Relaxed structures: GaAs/In0.4375Ga0.5625As on In0.4375Ga0.5625As(001)

Each layer is strained to the substrate's lattice, and an alloy is one quasirandom cell.

A superlattice of the two layers (As48Ga38In10), relaxed in r2SCAN:
96
Lattice="8.2604 0 0 0 8.2604 0 0 0 33.9559" pbc="T T T"
Ga 8.247 4.143 0.624
Ga 8.248 8.247 0.635
Ga 4.143 4.143 0.679
Ga 4.143 8.245 0.678
As 2.052 4.13 2.01
As 6.208 4.147 2.04
As 6.206 8.241 2.042
As 2.055 8.259 2.013
Ga 2.059 2.065 3.389
Ga 6.202 2.065 3.393
Ga 2.058 6.193 3.392
Ga 6.203 6.193 3.422
As 0.002 2.064 4.77
As 4.129 2.064 4.761
As 0.007 6.194 4.781
As 4.124 6.194 4.771
Ga 0.003 0 6.144
Ga 4.128 0 6.142
Ga 0.003 4.127 6.143
Ga 4.128 4.128 6.142
As 2.064 0 7.517
As 2.064 4.128 7.516
As 6.198 4.129 7.513
As 6.198 8.259 7.514
Ga 2.062 2.065 8.888
Ga 6.199 2.065 8.888
Ga 2.062 6.194 8.889
Ga 6.199 6.194 8.889
As 4.129 2.065 10.244
As 0.002 2.065 10.27
As 0.001 6.193 10.275
As 4.13 6.194 10.25
Ga 0.002 0.002 11.65
Ga 4.129 0.003 11.611
Ga 4.129 4.126 11.614
Ga 0.002 4.127 11.655
As 2.089 0.002 13.007
As 6.173 0.008 12.995
As 2.091 4.126 13.013
As 6.171 4.121 13.001
Ga 6.159 6.198 14.349
Ga 2.108 2.061 14.394
Ga 6.155 2.061 14.389
Ga 2.108 6.198 14.38
As 8.247 6.197 15.638
As 0 2.062 15.673
As 4.133 2.056 15.846
As 4.154 6.203 15.808
Ga 4.148 4.147 17.206
In 8.237 4.145 17.229
Ga 4.149 8.239 17.245
In 8.239 8.244 17.236
As 2.173 4.215 18.643
As 6.08 4.127 18.72
As 2.157 8.175 18.681
As 6.101 0.004 18.756
In 2.113 2.082 20.15
Ga 6.133 2.083 20.126
Ga 2.12 6.178 20.102
Ga 6.142 6.179 20.107
As 8.258 6.112 21.412
As 8.142 2.162 21.532
As 4.134 6.194 21.548
As 4.24 2.063 21.672
Ga 8.214 4.176 22.943
Ga 4.159 4.167 22.968
Ga 4.169 8.221 22.975
In 8.223 8.229 22.966
As 2.066 4.134 24.272
As 2.174 0.003 24.367
As 6.176 4.24 24.392
As 6.086 8.161 24.484
In 2.136 2.096 25.916
In 6.138 2.093 25.921
In 2.125 6.171 25.912
Ga 6.138 6.178 25.911
As 8.154 6.191 27.274
As 0.008 2.068 27.397
As 4.241 6.173 27.492
As 4.138 2.082 27.617
In 8.222 4.171 28.912
Ga 4.173 8.22 28.926
In 8.223 8.218 28.901
Ga 4.174 4.166 28.954
As 2.154 4.248 30.339
As 2.158 8.141 30.326
As 6.111 4.133 30.47
As 6.107 8.256 30.455
In 2.093 2.061 31.773
Ga 6.154 2.062 31.836
Ga 2.104 6.197 31.816
Ga 6.163 6.197 31.84
As 8.176 2.059 33.238
As 0.006 6.202 33.174
As 4.129 6.195 33.247
As 4.203 2.063 33.311
